Relaxed structures: amorphous W16Nb12Te72 oxide

A learned potential made each cell by melting and quenching, and DFT then relaxed it at 0 K.

A cell of the glass, with its volume free (Nb4O69Te22W5), relaxed in r2SCAN+rVV10:
100
Lattice="11.4905 0 0 0 11.4905 0 0 0 11.4905" pbc="T T T"
Te 2.704 5.867 0.107
Te 0.956 8.728 0.065
O 1.059 4.962 0.357
O 10.456 0.424 0.611
O 8.702 5.067 0.634
W 8.03 9.486 0.659
O 5.673 6.428 0.887
O 2.295 7.6 0.905
Te 7.092 2.302 1.048
Nb 10.683 5.2 0.966
O 3.032 1.128 1.384
O 11.152 7.076 1.393
O 1.759 10.081 1.471
O 8.537 8.059 1.63
O 3.279 5.227 1.773
O 8.675 2.037 2.016
O 8.312 10.794 2.011
O 11.037 3.666 2.058
O 6.477 3.821 2.138
O 6.086 1.164 2.179
O 6.209 9.261 2.209
Te 6.525 5.756 2.34
Te 9.937 0.257 2.383
O 10.621 9.75 2.438
O 0.714 1.123 2.667
Nb 2.163 11.29 2.744
O 9.989 5.682 2.936
Nb 10.292 7.987 2.926
Te 1.628 2.921 3.072
O 3.889 8.209 3.335
O 3.966 10.887 3.252
W 5.135 9.47 3.555
O 5.069 5.75 3.692
Te 3.148 6.011 3.698
Te 10.008 3.968 3.853
Te 6.613 1.288 4.098
O 2.92 4.127 4.199
O 8.784 8.026 4.212
O 2.501 1.673 4.266
O 5.017 2.231 4.329
O 11.473 7.953 4.338
O 1.427 10.425 4.314
O 0.327 3.44 4.425
O 6.15 11.021 4.484
O 9.364 1.29 5.054
O 5.782 8.612 5.101
O 7.547 3.95 5.2
O 10.026 4.942 5.536
W 3.698 2.506 5.684
O 3.273 6.293 5.722
Te 1.089 9.26 5.758
Te 9.083 7.957 6.074
O 10.834 9.991 6.145
O 7.786 6.594 6.338
O 4.603 3.91 6.413
O 7.89 9.352 6.444
O 7.048 1.261 6.463
O 4.173 1.177 6.646
Nb 8.349 4.709 6.564
Te 4.916 6.03 6.619
W 8.795 1.345 6.702
O 2.113 2.892 6.707
Te 5.96 9.401 6.945
O 11.296 1.183 7.041
O 4.607 7.999 7.249
O 1.552 10.534 7.203
O 9.148 2.99 7.41
Te 0.474 3.077 7.553
O 9.163 11.336 7.702
O 6.957 4.453 7.946
O 11.473 7.89 7.87
Te 11.151 10.992 7.985
O 9.825 5.706 8.089
O 1.062 5.226 8.223
O 4.527 5.585 8.434
O 6.712 8.57 8.574
O 4.212 10.425 8.691
W 11.375 6.404 8.819
Te 3.059 9.01 8.872
Te 5.538 3.701 9.021
O 1.107 2.621 9.244
O 6.739 1.935 9.393
O 10.536 0.946 9.586
Te 6.388 0.114 9.76
Te 6.035 7.439 10.035
O 8.014 6.851 10.099
Te 8.549 5.059 10.173
O 1.101 7.22 10.186
O 4.093 8.132 10.205
O 1.967 9.84 10.324
O 6.388 4.48 10.497
O 10.41 5.92 10.495
Te 11.407 1.863 10.924
O 3.926 3.015 10.949
Te 3.27 1.301 11.014
O 10.318 3.363 11.039
O 5.007 0.456 11.061
O 6.543 8.926 11.131
O 9.348 9.496 11.057
O 7.501 11.465 11.244

A cell of the glass, with its volume free (Nb4O71Te23W5), relaxed in r2SCAN+rVV10:
103
Lattice="11.5606 0 0 0 11.5606 0 0 0 11.5606" pbc="T T T"
Te 6.42 9.543 0.083
O 5.259 6.526 0.154
O 4.242 9.18 0.306
O 1.481 9.94 0.381
O 5.415 2.294 0.478
O 3.052 5.313 0.506
O 1.78 2.74 0.607
Te 9.851 9.758 0.585
O 8.297 1.731 0.694
O 3.244 0.235 0.769
O 8.789 6.995 0.809
O 5.883 11.153 0.861
Te 1.308 0.239 0.979
O 10.672 11.364 1.05
Te 7.049 2.986 1.42
W 1.374 4.594 1.482
Nb 4.756 0.97 1.669
Te 4.657 5.604 1.722
O 0.705 6.255 1.939
O 0.009 3.712 2.252
O 6.74 5.733 2.405
O 8.779 9.861 2.477
Te 8.125 6.971 2.598
O 3.884 7.067 2.634
O 6.384 1.829 2.738
Te 1.043 8.066 2.722
O 6.032 8.844 2.671
O 3.549 2.046 2.753
Te 4.247 9.116 2.789
O 8.59 3.241 2.899
O 2.586 4.341 2.868
O 10.837 8.58 2.87
Te 10.246 2.132 3.002
O 9.425 5.716 3.213
O 4.658 11.263 3.343
O 1.441 10.316 3.498
O 0.336 1.16 4.147
O 9.207 0.872 4.168
W 3.728 3.287 4.179
O 4.955 4.507 4.17
W 9.337 9.631 4.215
O 1.349 7.456 4.449
O 10.393 3.382 4.477
Te 8.714 4.438 4.695
O 9.055 8.034 4.833
O 3.878 9.071 4.774
O 4.828 1.959 5.024
O 10.821 10.344 5.047
W 0.979 11.234 4.962
O 7.997 10.414 5.139
Te 4.572 0.111 5.343
O 2.702 0.394 5.261
O 2.575 3.599 5.482
Te 7.869 0.915 5.563
O 8.132 2.843 5.843
Te 0.365 4.919 5.891
O 9.997 5.191 6.074
Te 2.713 8.223 6.054
O 5.993 7.889 6.188
O 1.522 9.681 6.205
O 0.435 0.528 6.79
O 8.997 0.536 7.029
Te 10.69 1.888 6.979
O 0.451 3.523 7.161
O 0.83 6.207 7.199
O 4.328 0.916 7.33
O 4.975 3.736 7.455
O 3.771 8.959 7.507
O 5.911 10.61 7.555
O 7.267 5.284 7.701
Nb 5.713 8.597 7.723
Te 3.398 2.955 8.149
Te 8.574 6.671 8.075
O 10.781 7.979 8.388
O 7.574 8.216 8.393
Te 6.631 3.692 8.617
Te 11.276 9.863 8.561
O 10.696 1.807 8.848
W 5.124 0.12 8.886
O 5.091 6.99 8.851
O 10.588 5.334 9.166
Te 0.439 6.614 9.202
O 1.328 9.239 9.247
O 3.142 4.605 9.265
O 6.525 1.01 9.444
O 4.127 1.908 9.538
O 3.605 10.842 9.696
O 5.929 9.97 9.871
O 8.406 3.366 10.011
O 5.782 4.569 10.013
O 8.36 6.375 9.962
Nb 4.232 5.998 10.119
O 10.403 10.247 10.138
O 2.959 7.511 10.312
Te 9.112 1.679 10.439
Te 0.824 2.752 10.511
O 1.044 0.751 10.727
Nb 2.852 9.395 10.667
O 10.964 7.152 10.911
Te 9.739 5.708 11.135
O 10.634 2.527 11.327
O 0.596 4.702 11.255
O 8.211 10.435 11.445

A cell of the glass, with its volume free (Nb4O71Te23W5), relaxed in r2SCAN+rVV10:
103
Lattice="11.5573 0 0 0 11.5573 0 0 0 11.5573" pbc="T T T"
O 7.999 4.35 0.061
Te 1.444 5.303 0.282
Te 4.799 1.646 0.386
O 10.554 7.995 0.402
O 3.212 5.904 0.506
Te 8.863 9.185 0.467
Nb 4.272 7.536 0.634
O 1.133 10.361 0.724
O 9.926 10.942 0.679
O 7.952 6.63 0.83
O 6.185 0.575 1.058
O 3.299 0.714 1.144
O 11.535 1.627 1.133
O 2.872 8.646 1.32
O 6.998 9.647 1.251
Te 9.624 2.009 1.523
O 5.082 3.07 1.606
O 10.176 3.835 1.681
O 0.742 6.333 1.679
Nb 8.547 5.019 1.858
O 5.233 7.365 2.132
Nb 2.624 10.401 2.059
Te 10.924 7.809 2.248
O 9.191 8.909 2.33
Te 1.735 2.192 2.441
O 7.94 2.974 2.363
O 9.809 6.301 2.65
O 4.502 10.437 2.568
Te 6.383 10.853 2.561
O 1.502 0.386 2.933
O 7.123 5.159 3.05
O 9.766 1.047 3.16
Nb 6.203 3.109 3.31
O 1.816 9.548 3.546
O 0.402 2.913 3.648
Te 6.912 7.498 3.578
O 5.664 1.447 3.667
O 2.269 4.802 3.862
O 2.97 2.172 4.001
O 6.344 9.283 4.047
Te 0.36 4.956 4.143
O 4.857 4.175 4.216
O 0.642 7.07 4.439
Te 10.975 0.695 4.699
O 9.754 4.166 4.745
O 5.743 6.794 4.909
O 10.519 10.513 4.86
O 8.395 7.419 5.048
O 3.208 7.877 5.025
O 7.265 3.085 5.063
Te 3.316 3.682 5.154
Te 1.472 8.572 5.188
Te 4.5 0.301 5.53
O 9.539 1.614 5.677
O 6.446 0.127 5.79
Te 7.784 10.292 5.812
W 8.811 3.319 5.967
O 0.729 4.577 6.018
O 2.141 11.421 5.999
O 4.458 2.056 6.159
Te 4.673 7.443 6.369
O 4.049 5.672 6.498
O 10.365 6.318 6.563
O 7.969 5.047 6.697
Te 8.555 6.89 6.874
O 6.888 9.107 6.885
O 8.681 11.261 7.249
O 4.279 11.216 7.359
O 10.157 3.599 7.458
O 1.405 6.73 7.627
O 10.06 8.952 7.625
O 2.228 9.202 7.622
O 7.891 2.487 7.653
Te 11.477 5.115 7.692
Te 5.671 4.717 7.772
O 5.993 6.584 7.813
W 2.065 11.14 7.765
O 0.311 11.143 7.964
O 2.381 1.344 8.422
O 1.54 3.806 8.361
Te 6.071 0.832 8.58
W 9.701 10.375 8.599
O 4.052 4.571 8.855
O 4.817 2.195 8.966
W 2.994 3.004 9.042
Te 1.425 7.945 9.075
O 9.862 0.865 9.274
Te 8.845 2.45 9.282
O 6.701 4.574 9.441
Te 4.469 9.551 9.476
O 8.301 9.925 9.52
O 2.872 10.597 9.59
O 8.439 6.729 9.704
O 3.184 7.812 9.779
O 7.264 1.564 9.986
O 5.427 11.262 9.957
O 10.938 9.996 10.061
O 0.965 6.245 10.313
W 7.306 5.886 10.71
O 2.702 2.956 10.762
O 5.712 6.728 10.927
Te 11.544 11.412 11.238
O 4.783 9.218 11.287

A cell of the glass, with its volume free (Nb4O71Te23W5), relaxed in r2SCAN+rVV10:
103
Lattice="11.7516 0 0 0 11.7516 0 0 0 11.7516" pbc="T T T"
O 8.394 5.791 0.139
O 6.941 3.021 0.209
O 5.397 1.053 0.266
O 11.05 0.248 0.393
O 11.148 5.29 0.629
O 6.219 8.429 0.738
O 5.767 5.564 1.033
W 9.179 11.521 0.965
Te 9.717 6.559 1.132
O 4.375 10.6 1.083
O 7.27 11.185 1.133
Te 6.468 1.991 1.793
O 8.965 1.268 1.951
Te 3.632 8.994 1.996
Te 1.484 0.19 2.053
O 9.738 10.349 2.088
O 4.906 3.034 2.224
O 2.063 10.093 2.237
O 3.226 0.949 2.7
O 7.47 3.688 2.709
Nb 6.429 5.468 2.8
O 1.19 2.359 2.916
O 7.802 6.536 2.913
Te 3.108 2.783 3.27
O 2.423 7.662 3.333
O 4.934 6.592 3.385
O 0.947 4.89 3.521
O 4.519 9.58 3.523
O 0.362 11.633 3.493
Te 11.444 3.489 3.825
Te 11.578 6.662 4.07
O 10.389 5.221 4.439
Te 3.388 6.541 4.466
O 7.165 1.759 4.66
O 6.215 4.594 4.708
Te 8.659 0.186 4.859
Te 7.765 3.529 4.857
O 3.399 2.044 5.027
O 10.37 7.917 5.04
Te 0.389 10.338 5.2
O 9.858 1.553 5.271
O 1.032 6.72 5.524
Te 4.257 9.818 5.545
O 2.454 10.171 5.549
O 10.053 10.546 5.46
O 0.299 3.042 5.558
O 4.073 7.855 5.675
O 7.778 9.023 5.706
O 0.586 0.221 6.038
W 9.338 8.718 6.393
O 7.729 11.693 6.534
O 2.62 5.015 6.661
Nb 11.321 1.647 6.941
Te 3.152 2.593 6.877
O 4.972 3.061 6.909
O 7.605 3.495 6.944
O 11.141 5.52 7.111
O 11.724 9.384 7.072
O 9.043 7.282 7.333
O 3.457 0.778 7.429
W 1.189 5.817 7.351
O 4.392 9.49 7.544
O 10.117 0.502 7.726
O 10.4 3.139 7.883
O 1.594 7.459 7.962
O 9.151 9.793 8.106
O 0.947 1.59 8.223
Te 9.639 4.807 8.217
Te 6.007 8.756 8.241
Te 6.347 3.177 8.331
Te 8.248 11.613 8.374
O 1.818 10.676 8.454
O 6.597 1.389 8.596
O 6.604 10.475 8.711
W 0.628 9.142 8.836
O 1.206 4.868 8.938
W 2.64 0.389 9.134
O 11.043 7.91 9.187
O 3.353 2.337 9.409
O 8.295 3.667 9.662
O 10.555 5.175 9.825
O 5.09 8.383 9.822
O 11.389 10.257 9.835
O 7.948 8.08 9.871
O 4.105 4.899 9.997
O 3.924 11.425 10.045
Te 2.996 7.01 10.07
O 1.963 8.694 10.149
Nb 9.514 8.878 10.112
Te 11.297 0.992 10.4
O 1.474 0.667 10.622
Nb 0.421 4.724 10.842
O 11.379 2.84 10.922
O 8.95 1.353 11.014
Te 3.768 3.368 10.963
O 9.008 10.469 11.009
O 1.507 6.298 11.055
Te 8.796 3.2 11.434
Te 5.992 6.963 11.415
O 1.987 3.683 11.508
O 3.975 7.099 11.682
O 10.161 7.963 11.704
Te 5.786 10.968 11.655

A cell of the glass, with its volume free (Nb4O71Te23W5), relaxed in r2SCAN+rVV10:
103
Lattice="11.579 0 0 0 11.579 0 0 0 11.579" pbc="T T T"
O 10.561 1.811 0.055
Te 1.675 3.16 0.282
Te 2.286 10.442 0.374
Te 6.974 8.332 0.947
O 1.986 0.55 0.995
O 6.022 2.626 1.027
Te 9.096 2.399 1.101
O 10.181 4.357 1.092
O 3.346 3.015 1.217
Te 4.533 1.502 1.388
O 10.224 9.123 1.404
O 1.292 9.218 1.509
O 3.879 10.246 1.468
O 6.766 4.958 1.691
O 0.075 6.691 1.701
O 5.175 8.065 1.682
O 7.197 9.972 1.846
O 1.404 4.413 2.115
W 11.415 8.341 2.488
Te 11.218 4.782 2.618
O 9.269 0.268 2.666
O 11.144 2.659 2.781
O 6.46 0.502 3.073
Te 4.601 9.412 3.079
O 7.145 7.185 3.246
Te 2.778 6.423 3.275
O 4.542 5.439 3.398
W 7.874 11.068 3.357
Nb 6.372 5.27 3.537
O 9.992 7.384 3.465
O 1.234 7.638 3.774
O 11.468 9.641 3.922
O 6.258 3.387 3.957
O 3.811 7.928 4.011
O 3.122 10.424 3.954
O 1.634 1.291 4.062
O 8.249 9.399 4.174
O 8.33 5.203 4.314
Te 11.371 1.716 4.425
O 4.26 1.472 4.629
Te 8.469 7.508 4.559
O 9.381 2.749 4.733
O 2.18 5.556 4.822
O 7.966 0.183 5.194
Nb 2.83 0.207 5.253
O 0.372 3.248 5.432
Te 5.763 2.339 5.473
O 6.206 6.138 5.466
Te 0.856 9.062 5.493
Te 2.486 3.608 5.627
W 8.979 4.103 5.818
O 1.162 10.905 5.915
O 4.659 3.684 6.209
O 10.06 5.546 6.169
O 10.74 8.665 6.238
O 7.351 3.871 6.488
O 2.428 1.677 6.643
O 3.973 10.931 6.567
O 3.9 6.379 6.722
O 7.708 9.722 6.999
W 8.164 11.465 7.03
Te 4.895 9.243 7.061
Te 5.635 5.776 7.213
O 9.85 0.149 7.302
O 2.176 4.274 7.323
O 9.744 3.217 7.408
Te 9.902 7.33 7.581
O 7.052 1.206 7.703
O 5.963 7.551 7.867
Te 2.486 6.884 8.031
O 3.286 8.678 7.98
Te 11.358 3.922 8.132
O 11.471 6.724 8.261
O 4.384 1.59 8.478
O 0.44 2.209 8.58
O 5.585 10.092 8.623
Nb 2.345 1.59 8.656
O 8.888 5.765 8.793
O 9.835 8.761 8.963
O 8.074 10.992 9.236
O 3.742 6.031 9.32
O 2.066 11.577 9.257
Te 7.316 9.196 9.372
Te 5.819 1.279 9.586
O 10.687 4.117 9.938
O 5.971 3.166 9.99
O 1.864 7.512 9.976
Te 9.628 0.688 10.184
O 2.585 2.673 10.251
Nb 9.211 5.245 10.498
O 7.153 5.646 10.734
O 10.679 10.821 10.732
Te 10.426 8.779 10.826
O 6.113 9.127 10.976
O 1.793 4.989 11.11
Te 3 6.447 11.065
O 8.563 9.173 11.104
O 4.561 0.824 11.206
O 9.776 6.832 11.202
O 8.273 3.546 11.312
O 8.261 0.892 11.534
W 6.238 4.292 11.544
O 4.623 4.984 11.544

A cell of the glass, with its volume free (Nb4O71Te23W5), relaxed in r2SCAN+rVV10:
103
Lattice="11.6973 0 0 0 11.6973 0 0 0 11.6973" pbc="T T T"
Nb 2.59 1.091 0.195
Te 6.862 1.548 0.203
O 8.69 1.08 0.307
O 8.083 10.044 0.727
O 2.283 5.366 0.849
Te 6.264 9.617 0.918
Te 9.791 2.75 1.046
Te 4.392 5.626 1.048
O 6.5 5.668 0.959
O 3.685 8.688 1.01
O 1.033 7.759 1.267
O 8 3.269 1.364
O 8.856 7.155 1.383
W 2.142 9.358 1.375
O 4.018 1.499 1.473
O 10.038 4.654 1.518
W 8.237 5.479 1.484
O 2.528 11.149 1.515
O 1.345 1.908 1.94
O 5.768 11.149 1.879
Te 1.083 6.108 2.192
O 11.379 11.458 2.243
O 4.518 4.376 2.361
Te 8.903 9.16 2.427
O 6.951 8.67 2.499
O 10.268 2.206 2.872
Te 4.446 0.576 3.057
W 0.219 1.191 3.085
O 5.95 1.779 3.193
O 7.945 5.25 3.225
O 2.522 6.586 3.296
O 2.007 9.323 3.281
O 11.512 7.369 3.553
O 8.396 10.643 3.649
O 3.654 2.212 4.099
O 8.971 8.077 4.146
Te 5.331 3.231 4.319
O 4.374 8.283 4.289
O 1.093 0.347 4.455
Te 5.405 6.645 4.582
O 0.747 2.811 4.655
Te 2.499 8.245 4.757
O 7.463 2.905 4.904
Te 8.957 4.041 4.998
W 10.563 7.644 5.048
O 6.242 0.05 5.179
Te 7.341 10.288 5.269
O 4.165 5.776 5.591
O 10.763 5.994 5.736
O 11.612 8.878 5.742
Te 1.882 1.813 5.815
O 2.937 9.901 5.762
O 7.904 5.361 5.867
O 5.252 2.446 6.111
O 6.311 7.434 6.05
Te 1.137 4.951 6.185
O 8.639 11.045 6.43
O 9.486 2.956 6.517
O 2.382 3.561 6.674
O 9.191 7.909 6.703
O 0.361 1.442 6.993
Te 6.854 1.835 6.97
Nb 7.854 6.801 7.185
O 11.606 4.188 7.354
O 1.599 6.37 7.419
Te 1.971 10.358 7.4
Te 10.214 10.746 7.693
O 5.871 10.261 7.843
O 7.038 3.465 7.898
Nb 10.76 2.526 7.956
O 3.344 11.375 8.135
O 2.456 8.783 8.23
O 9.814 0.794 8.323
Te 5.107 8.498 8.282
O 5.632 1.195 8.36
O 8.639 5.612 8.439
O 11.525 8.171 8.5
O 6.87 7.776 8.562
O 9.281 9.71 8.949
Te 1.352 7.055 9.22
O 0.066 10.838 9.242
O 9.408 3.219 9.257
Te 4.446 4.871 9.349
Nb 5.037 11.384 9.289
O 4.076 6.688 9.383
O 0.259 2.744 9.502
O 6.293 5.281 9.5
W 7.915 4.225 9.564
O 2.022 4.96 9.613
Te 10.048 7.81 9.679
O 4.85 9.425 9.923
O 11.41 6.194 9.971
O 7 2.76 10.445
O 3.688 0.316 10.637
O 6.374 0.014 10.721
Te 0.914 3.988 10.767
O 8.476 4.999 11.099
O 10.68 8.743 11.144
Te 11.34 10.772 11.065
O 2.367 2.823 11.153
O 4.464 4.441 11.221
O 0.851 0.589 11.361
O 1.26 9.76 11.459
